Relaxed structures from a DFT study of an O vacancy near the interface of amorphous ZrO2 on amorphous SiO2

They can include metastable forms and reference structures, such as a clean host or a free molecule. Learned potentials proposed many of the starting structures, and made any amorphous part.

A reaction's end (H2O149Si35Zr40), relaxed in HSE06:
226
Lattice="11 0 0 0 11 0 0 0 24.5741" pbc="T T T"
O 7.038 3.688 0.148
Zr 8.022 7.373 0.128
Si 7.988 2.363 0.21
Zr 3.295 10.805 0.221
O 0.71 8.78 0.512
O 1.2 3.278 0.588
O 7.026 1.248 0.949
Zr 4.304 7.631 0.9
O 9.306 2.791 1.085
Zr 10.598 4.658 1.161
O 6.217 8.035 1.222
O 1.632 0.291 1.287
O 8.989 8.729 1.411
Zr 10.8 10.424 1.395
O 8.723 5.868 1.517
Zr 7.245 10.09 1.497
O 3.977 0.905 1.889
O 3.403 9.28 1.922
O 9.001 0.135 2.052
Zr 2.222 2.12 2.116
O 0.652 5.864 2.315
O 3.458 6.71 2.506
O 4.161 3.387 2.567
Zr 5.655 1.968 2.746
O 0.166 1.43 2.947
O 7.38 3.022 3.019
O 0.198 9.109 2.997
O 5.836 10.804 2.963
Zr 9.255 1.896 3.151
O 9.816 4.138 3.242
Zr 7.895 4.991 3.213
Zr 1.668 7.652 3.286
O 7.52 9.121 3.332
Zr 9.329 8.277 3.429
O 1.543 3.469 3.476
Zr 3.731 10.463 3.536
Zr 4.001 5.088 3.733
O 5.979 5.501 3.692
O 2.546 1.014 3.965
O 8.195 0.601 4.432
Zr 0.384 4.997 4.379
O 8.349 6.65 4.371
O 10.932 7.113 4.453
O 2.746 8.772 4.541
O 2.208 5.982 4.644
O 5.347 1.694 4.675
Zr 6.704 10.097 4.903
Zr 1.144 1.995 5.071
O 10.013 2.351 5.239
O 9.267 9.078 5.342
O 4.706 10.161 5.255
O 3.882 3.877 5.393
O 7.638 4.413 5.509
O 6.184 8.168 5.55
O 0.296 0.167 5.716
O 4.502 6.284 5.657
Zr 6.564 6.213 5.762
O 1.272 3.892 5.893
O 10.187 5.308 6.079
Zr 9.22 0.365 6.151
Zr 4.158 8.37 6.231
Zr 9.849 7.319 6.278
Zr 4.472 2.189 6.419
Zr 9.069 3.643 6.646
O 2.438 1.623 6.701
Zr 2.773 5.146 6.677
O 7.326 10.654 6.763
O 8.092 6.758 7.147
O 0.481 8.05 7.209
O 8.409 1.84 7.25
Zr 0.894 10.095 7.253
O 2.829 9.688 7.424
O 3.176 7.007 7.546
O 4.908 0.542 7.636
O 5.944 2.864 7.663
O 9.879 10.333 7.833
O 3.455 3.664 8.021
O 5.112 8.723 7.999
O 1.276 5.501 8.136
O 0.082 3.02 8.165
O 5.859 5.75 8.197
Zr 6.793 0.965 8.331
Zr 1.872 2.224 8.635
O 8.855 4.235 8.583
O 1 0.394 8.778
Zr 1.688 7.401 8.896
Zr 7.834 6.03 9.064
Zr 4.033 10.327 9.068
Zr 5.161 3.978 9.34
Zr 10.87 4.612 9.38
O 9.822 6.473 9.434
Zr 4.929 7.344 9.443
O 8.473 1.085 9.738
O 3.402 1.276 9.651
O 0.45 8.903 9.727
O 6.092 10.431 9.732
O 3.21 8.475 9.759
Zr 10.158 10.754 9.826
O 6.961 7.582 9.935
O 3.819 5.76 10.04
O 6.037 2.199 10.124
O 6.926 4.609 10.296
O 1.443 3.521 10.443
O 1.119 6.256 10.633
Zr 8.037 2.883 10.674
O 9.091 9.237 10.768
O 9.894 3.686 11.021
O 4.052 3.62 11.14
Zr 10.473 7.657 11.086
Zr 7.079 9.346 11.136
O 10.927 0.91 11.187
O 5.125 8.293 11.428
O 3.877 10.55 11.424
Zr 4.222 1.645 11.551
Zr 2.643 5.046 11.574
Zr 0.295 2.585 12.074
O 9.069 6.63 12.144
O 7.48 10.864 12.294
Si 4.213 9.278 12.356
O 2.445 1.895 12.59
O 8.006 2.394 12.552
O 0.44 7.944 12.761
O 5.576 1.571 12.949
O 3.498 5.911 13.146
Si 7.128 1.168 13.16
O 1.007 4.321 13.175
O 7.327 8.2 13.157
O 3.032 8.704 13.296
Si 8.486 7.096 13.547
O 5.324 9.738 13.48
O 0.343 1.833 13.934
Si 1.889 1.43 14.075
Si 0.152 7.66 14.316
Si 6.211 8.665 14.289
O 2.085 10.869 14.269
O 7.763 5.944 14.411
O 9.632 4.181 14.495
Si 4.305 6.09 14.525
O 9.547 7.883 14.496
Si 0.233 4.59 14.613
O 5.364 7.335 14.572
O 7.49 0.906 14.713
Si 2.446 9.375 14.672
O 5.045 4.672 14.801
O 0.442 6.169 14.821
H 4.718 0.235 15.052
H 5.066 0.856 15.24
O 2.744 2.196 15.193
O 1.108 8.635 15.176
Si 8.411 4.813 15.373
O 7.044 9.382 15.47
O 3.417 6.373 15.877
O 3.56 9.39 15.853
Si 7.597 10.87 15.932
O 0.685 3.915 16.01
O 7.192 3.905 15.975
Si 5.578 4.039 16.194
O 9.107 10.938 16.524
O 4.884 2.632 16.577
O 9.146 5.487 16.638
Si 3.364 2.083 16.68
O 0.211 1.5 17.075
O 6.645 0.296 17.156
O 3.245 0.594 17.259
Si 0.809 3.007 17.335
O 5.058 5.018 17.399
Si 4.085 6.321 17.356
Si 3.704 10.043 17.352
O 2.4 2.962 17.647
Si 9.907 0.742 17.684
O 5.107 7.546 17.671
Si 8.84 5.835 18.173
O 7.508 6.702 18.241
O 2.663 9.215 18.276
Si 5.826 10.435 18.253
O 9.019 1.919 18.396
O 2.965 6.534 18.506
O 0.025 3.561 18.654
O 10.071 6.686 18.74
O 6.729 9.156 18.721
Si 6.317 7.605 18.756
O 10.3 10.701 18.86
O 8.594 4.474 19.003
Si 9.549 3.202 19.247
Si 2.597 7.943 19.266
O 5.749 0.349 19.592
O 1.133 7.804 19.857
Si 10.621 7.35 20.091
O 5.888 7.116 20.242
Si 9.756 10.29 20.33
O 3.613 8.305 20.485
O 9.785 8.684 20.477
O 8.24 10.794 20.531
Si 6.815 0.497 20.791
O 9.499 2.894 20.849
O 7.03 2.068 21.041
O 10.501 6.244 21.277
Si 4.726 7.481 21.318
O 10.701 10.993 21.441
Si 8.209 2.829 21.834
O 3.977 6.168 21.875
O 6.161 10.848 22.112
O 7.676 4.298 22.231
O 5.388 8.377 22.515
O 0.926 1.912 22.815
O 1.018 7.55 22.812
Si 0.332 0.389 22.861
Si 10.664 6.612 22.851
O 2.532 4.121 22.985
O 5.129 4.163 23.033
Si 3.825 5.12 23.109
O 1.63 10.328 23.115
O 8.459 2.045 23.248
Si 6.085 9.684 23.197
O 9.392 7.449 23.327
Si 6.627 4.598 23.434
Si 1.928 2.813 23.729
Si 1.533 8.748 23.731
O 6.727 6.13 23.84
O 10.776 5.377 23.904
O 7.475 9.356 23.961
O 10.393 0.121 24.116
O 3.121 8.697 24.068
O 3.075 1.806 24.277
O 3.824 5.977 24.469
O 5.236 10.242 24.48

A reaction's end (H2O149Si35Zr40), relaxed in HSE06:
226
Lattice="11 0 0 0 11 0 0 0 24.5741" pbc="T T T"
O 3.929 5.842 0.015
Zr 8.081 7.393 0.116
O 7.095 3.666 0.173
Si 8.113 2.382 0.25
Zr 3.317 10.718 0.317
O 0.821 8.615 0.512
O 1.215 3.281 0.594
O 7.162 1.215 0.918
Zr 4.387 7.546 0.972
O 9.395 2.83 1.162
Zr 10.653 4.699 1.158
O 6.283 8.078 1.276
Zr 10.829 10.237 1.28
O 1.581 0.238 1.379
O 8.776 5.785 1.36
O 9.065 8.692 1.448
Zr 7.358 10.1 1.54
O 3.994 0.844 1.937
O 3.48 9.255 1.939
O 9.182 0.153 2.054
Zr 2.282 2.141 2.128
O 0.617 5.953 2.373
O 4.223 3.302 2.471
O 3.442 6.691 2.545
Zr 5.718 1.927 2.719
O 5.913 10.811 2.946
O 7.453 2.94 2.987
Zr 7.856 4.934 3.02
O 0.244 9.08 3.018
O 0.326 1.723 3.104
Zr 9.361 1.922 3.189
O 9.835 4.19 3.261
Zr 1.701 7.644 3.339
O 1.847 3.708 3.427
O 7.661 9.22 3.391
O 5.911 5.417 3.5
Zr 9.408 8.276 3.56
Zr 3.738 10.472 3.573
Zr 3.856 4.945 3.653
O 2.631 1.082 4.021
O 8.268 6.619 4.111
Zr 0.369 5.054 4.413
O 8.313 0.599 4.462
O 10.939 7.124 4.614
O 2.772 8.815 4.557
O 5.445 1.712 4.668
O 2.213 6.034 4.699
Zr 6.747 10.175 4.915
Zr 1.182 2.055 5.09
O 4.75 10.217 5.248
O 10.019 2.405 5.283
O 7.553 4.406 5.347
O 3.928 3.916 5.4
Zr 6.575 6.279 5.448
O 6.21 8.247 5.456
O 9.305 8.959 5.508
O 0.341 0.223 5.728
O 4.557 6.328 5.668
O 1.29 3.933 5.872
O 10.136 5.304 6.116
Zr 9.285 0.426 6.217
Zr 4.208 8.408 6.232
Zr 4.512 2.207 6.382
Zr 9.883 7.285 6.543
Zr 8.919 3.695 6.557
O 2.494 1.677 6.715
Zr 2.817 5.217 6.687
O 7.397 10.662 6.788
O 7.926 6.632 7.055
Zr 1.006 10.114 7.227
O 8.425 1.869 7.279
O 0.567 8.102 7.32
O 2.94 9.812 7.256
O 4.961 0.583 7.578
O 3.216 7.048 7.611
O 5.987 2.868 7.671
O 9.987 10.404 7.881
O 3.463 3.733 8.031
O 5.13 8.771 7.987
O 1.257 5.522 8.066
O 0.103 2.956 8.165
Zr 6.832 0.949 8.332
O 8.83 4.279 8.489
O 5.645 5.715 8.484
Zr 1.902 2.262 8.643
O 1.222 0.315 8.827
Zr 7.696 6.001 9.043
Zr 4 10.451 9.007
O 9.728 6.6 9.098
Zr 1.709 7.341 9.052
Zr 5.173 3.867 9.333
Zr 10.807 4.611 9.255
Zr 4.815 7.425 9.42
O 3.523 1.45 9.628
O 3.122 8.713 9.653
O 6.063 10.465 9.681
O 8.458 1.024 9.773
O 6.878 7.621 9.868
O 0.4 8.847 9.877
Zr 10.239 10.692 9.867
O 6.034 2.157 10.201
O 3.326 6.192 10.188
O 6.964 4.508 10.279
O 1.403 3.559 10.426
O 0.805 6.115 10.544
Zr 8.02 2.789 10.745
O 9.027 9.275 10.794
O 9.825 3.723 10.959
Zr 10.243 7.542 10.955
O 10.911 0.977 11.15
O 4.028 3.798 11.101
Zr 7.004 9.365 11.069
O 5.022 8.398 11.354
O 3.888 10.701 11.42
Zr 4.201 1.764 11.579
Zr 2.499 5.12 11.634
O 8.678 6.53 11.823
Zr 0.241 2.676 12.02
Si 4.064 9.342 12.275
O 7.202 10.787 12.392
O 2.37 2.023 12.498
O 7.97 2.276 12.617
O 0.251 7.404 12.624
O 2.691 8.723 12.874
O 7.048 8.067 13.049
O 5.47 1.649 13.06
Si 6.991 1.133 13.248
O 0.896 4.387 13.21
O 3.373 5.858 13.29
Si 8.162 6.877 13.294
O 5.003 9.622 13.601
Si 1.817 1.45 13.944
O 0.281 1.878 13.871
O 2 10.882 13.998
O 7.569 5.652 14.158
Si 10.864 7.469 14.17
O 9.258 7.596 14.243
Si 2.028 9.319 14.249
Si 6.036 8.576 14.264
O 9.609 4.156 14.623
Si 4.234 5.966 14.645
Si 0.199 4.584 14.696
O 5.283 7.221 14.669
O 0.565 8.816 14.688
O 7.332 0.86 14.799
O 4.982 4.535 14.844
O 0.34 6.173 14.997
O 2.743 2.112 15.06
Si 8.281 4.771 15.33
O 6.983 9.29 15.363
O 2.956 8.964 15.493
O 7.167 3.754 15.949
O 0.763 3.849 16.026
Si 7.419 10.758 15.96
O 3.458 6.183 16.073
Si 5.551 3.81 16.178
O 4.89 2.36 16.45
Si 3.38 1.79 16.503
O 8.821 5.682 16.555
O 8.896 10.864 16.634
O 3.296 0.218 16.804
H 4.899 9.268 16.832
O 0.076 1.41 16.943
Si 3.493 9.614 16.857
O 6.358 0.065 17.121
Si 0.839 2.824 17.273
O 5.077 4.683 17.478
Si 4.211 6.056 17.505
O 2.412 2.548 17.569
Si 9.826 0.676 17.683
O 5.321 7.208 17.782
O 2.72 8.912 18.091
Si 8.904 5.864 18.15
O 9.039 1.856 18.498
Si 5.848 10.524 18.546
O 0.137 3.407 18.623
O 10.278 6.556 18.633
O 7.765 6.86 18.626
O 3.129 6.316 18.683
H 4.41 10.442 18.739
O 10.349 10.641 18.813
O 8.717 4.433 18.872
Si 6.378 7.536 18.955
O 6.567 9.135 18.972
Si 9.648 3.174 19.236
Si 2.706 7.792 19.254
O 6.28 0.644 19.594
O 1.245 7.704 19.858
Si 10.724 7.257 20.018
Si 9.956 10.217 20.324
O 5.914 6.978 20.402
O 9.896 8.607 20.382
O 3.694 8.283 20.457
O 8.532 10.823 20.762
Si 7.126 0.582 20.933
O 9.661 3.011 20.863
O 10.542 6.193 21.239
O 7.25 2.137 21.28
O 0.05 10.848 21.345
Si 4.738 7.47 21.398
Si 8.45 2.955 21.941
O 3.931 6.22 22.017
O 6.293 10.838 22.087
O 7.868 4.407 22.344
O 5.426 8.414 22.538
O 1.068 7.536 22.743
Si 0.5 0.281 22.824
O 1.039 1.824 22.837
Si 10.714 6.589 22.807
O 2.637 4.045 23.026
O 5.247 4.186 22.975
Si 3.902 5.077 23.173
Si 6.131 9.719 23.208
O 1.797 10.247 23.196
O 8.756 2.168 23.338
O 9.438 7.425 23.297
Si 6.715 4.624 23.473
Si 1.658 8.63 23.734
Si 1.981 2.769 23.778
O 10.874 5.381 23.882
O 6.725 6.149 23.927
O 7.51 9.377 24.002
O 10.469 10.941 23.989
O 3.225 8.546 24.117
O 3.081 1.776 24.432
O 5.237 10.325 24.422

A reaction's end (O149Si35Zr40), relaxed in HSE06:
224
Lattice="11 0 0 0 11 0 0 0 24.5741" pbc="T T T"
O 7.048 3.681 0.13
Zr 8.036 7.363 0.123
Si 7.996 2.355 0.202
Zr 3.31 10.799 0.219
O 0.726 8.777 0.515
O 1.215 3.269 0.585
O 7.034 1.242 0.945
Zr 4.315 7.623 0.901
O 9.313 2.785 1.08
Zr 10.609 4.646 1.157
O 6.23 8.019 1.218
O 1.648 0.285 1.282
O 9 8.721 1.409
Zr 10.814 10.425 1.397
O 8.733 5.859 1.514
Zr 7.255 10.082 1.494
O 3.988 0.899 1.889
O 3.415 9.273 1.922
O 9.007 0.128 2.049
Zr 2.232 2.112 2.117
O 0.662 5.853 2.312
O 3.467 6.702 2.506
O 4.168 3.381 2.571
Zr 5.664 1.962 2.75
O 0.17 1.413 2.934
O 7.387 3.018 3.014
O 0.208 9.106 2.997
O 5.845 10.799 2.964
Zr 9.261 1.888 3.147
O 9.824 4.128 3.239
Zr 7.905 4.986 3.212
Zr 1.676 7.646 3.283
O 7.527 9.114 3.329
Zr 9.338 8.273 3.425
O 1.544 3.455 3.477
Zr 3.739 10.455 3.536
Zr 4.012 5.083 3.736
O 5.989 5.496 3.692
O 2.551 1.004 3.963
O 8.202 0.596 4.429
Zr 0.392 4.989 4.375
O 8.358 6.645 4.37
O 10.94 7.107 4.446
O 2.754 8.763 4.539
O 2.216 5.973 4.641
O 5.355 1.69 4.68
Zr 6.711 10.091 4.9
Zr 1.154 1.985 5.074
O 10.023 2.339 5.234
O 9.274 9.075 5.338
O 4.713 10.153 5.255
O 3.889 3.872 5.396
O 7.647 4.407 5.51
O 6.192 8.163 5.547
O 0.306 0.158 5.724
O 4.513 6.277 5.661
Zr 6.575 6.21 5.759
O 1.278 3.886 5.894
Zr 9.229 0.358 6.148
O 10.194 5.303 6.07
Zr 4.165 8.363 6.233
Zr 9.854 7.313 6.272
Zr 4.482 2.187 6.426
Zr 9.081 3.636 6.644
O 2.449 1.621 6.702
Zr 2.774 5.139 6.678
O 7.331 10.652 6.76
O 8.1 6.755 7.148
O 0.482 8.04 7.212
O 8.421 1.832 7.251
Zr 0.895 10.083 7.263
O 2.832 9.684 7.433
O 3.165 7.004 7.532
O 4.916 0.537 7.637
O 5.953 2.857 7.68
O 9.876 10.324 7.833
O 3.463 3.66 8.025
O 5.117 8.704 8
O 1.278 5.492 8.144
O 0.084 3.015 8.163
O 5.864 5.747 8.211
Zr 6.804 0.955 8.331
Zr 1.876 2.222 8.634
O 8.868 4.244 8.568
O 0.993 0.396 8.779
Zr 1.697 7.394 8.9
Zr 7.841 6.021 9.065
Zr 4.044 10.321 9.069
Zr 5.163 3.976 9.35
Zr 10.867 4.604 9.384
O 9.825 6.466 9.455
Zr 4.945 7.343 9.461
O 3.395 1.262 9.649
O 8.469 1.08 9.749
O 0.458 8.9 9.723
O 6.108 10.415 9.715
O 3.225 8.467 9.766
Zr 10.163 10.755 9.825
O 6.975 7.576 9.945
O 3.829 5.759 10.044
O 6.022 2.184 10.152
O 6.937 4.592 10.297
O 1.439 3.516 10.442
O 1.128 6.254 10.638
Zr 8.019 2.862 10.714
O 9.108 9.248 10.788
O 9.882 3.665 11.028
O 4.046 3.617 11.143
Zr 10.486 7.657 11.095
Zr 7.097 9.35 11.133
O 10.915 0.901 11.2
O 3.905 10.549 11.426
O 5.155 8.306 11.451
Zr 4.222 1.642 11.553
Zr 2.643 5.046 11.579
Zr 0.303 2.579 12.072
O 9.074 6.652 12.157
O 7.411 10.887 12.289
Si 4.238 9.29 12.376
O 2.429 1.869 12.564
O 7.924 2.405 12.592
O 0.458 7.932 12.77
O 5.498 1.555 13.029
O 3.507 5.904 13.145
Si 7.057 1.166 13.196
O 1.026 4.316 13.169
O 7.341 8.227 13.18
O 3.043 8.694 13.281
O 5.309 9.756 13.538
Si 8.5 7.118 13.565
O 0.352 1.832 13.937
Si 1.893 1.405 14.057
Si 0.175 7.649 14.326
Si 6.21 8.668 14.309
O 2.07 10.844 14.26
O 7.786 5.955 14.422
O 9.651 4.174 14.483
Si 4.324 6.076 14.518
O 9.573 7.89 14.512
Si 0.253 4.577 14.609
O 5.377 7.324 14.563
O 7.45 0.88 14.733
Si 2.471 9.36 14.664
O 5.073 4.661 14.779
O 0.456 6.154 14.827
O 2.787 2.159 15.15
O 1.147 8.608 15.187
Si 8.435 4.809 15.366
O 7.046 9.357 15.506
O 3.607 9.383 15.823
O 3.439 6.346 15.874
O 0.71 3.889 15.999
O 7.22 3.891 15.957
Si 7.583 10.853 15.953
Si 5.605 4.007 16.163
O 4.928 2.583 16.51
O 9.097 10.932 16.534
Si 3.406 2.053 16.636
O 9.175 5.468 16.636
O 0.23 1.472 17.064
O 6.617 0.28 17.164
O 3.302 0.563 17.208
Si 0.841 2.975 17.32
Si 3.73 10.008 17.333
O 5.069 4.963 17.382
Si 4.109 6.277 17.351
O 2.438 2.922 17.61
Si 9.922 0.727 17.682
O 5.138 7.498 17.668
Si 8.876 5.819 18.171
O 7.539 6.677 18.249
O 2.671 9.178 18.237
Si 5.829 10.401 18.269
O 9.047 1.908 18.4
O 2.99 6.5 18.501
O 0.072 3.528 18.649
O 10.106 6.676 18.733
O 6.744 9.127 18.723
Si 6.341 7.573 18.757
O 10.318 10.684 18.857
O 8.643 4.46 19.006
Si 9.592 3.184 19.249
Si 2.622 7.918 19.247
O 5.757 0.313 19.609
O 1.166 7.781 19.858
Si 10.652 7.335 20.089
O 5.91 7.086 20.244
Si 9.776 10.274 20.329
O 3.649 8.299 20.451
O 9.817 8.669 20.475
O 8.255 10.766 20.529
Si 6.836 0.481 20.794
O 9.536 2.878 20.851
O 7.064 2.054 21.02
O 10.524 6.231 21.276
Si 4.745 7.474 21.307
O 10.717 10.985 21.439
Si 8.235 2.816 21.825
O 3.978 6.176 21.875
O 6.187 10.858 22.13
O 7.698 4.285 22.216
O 5.403 8.382 22.497
O 0.943 1.905 22.812
Si 10.68 6.603 22.849
O 1.033 7.542 22.816
Si 0.348 0.382 22.86
O 2.549 4.116 22.985
O 5.147 4.165 23.006
Si 3.841 5.118 23.102
O 1.645 10.32 23.114
O 8.472 2.034 23.242
Si 6.101 9.679 23.197
O 9.408 7.442 23.323
Si 6.646 4.591 23.414
Si 1.945 2.806 23.726
Si 1.546 8.741 23.733
O 6.751 6.124 23.818
O 10.789 5.367 23.902
O 7.489 9.345 23.96
O 10.408 0.115 24.115
O 3.135 8.689 24.067
O 3.093 1.797 24.27
O 3.849 5.967 24.467
O 5.251 10.228 24.485
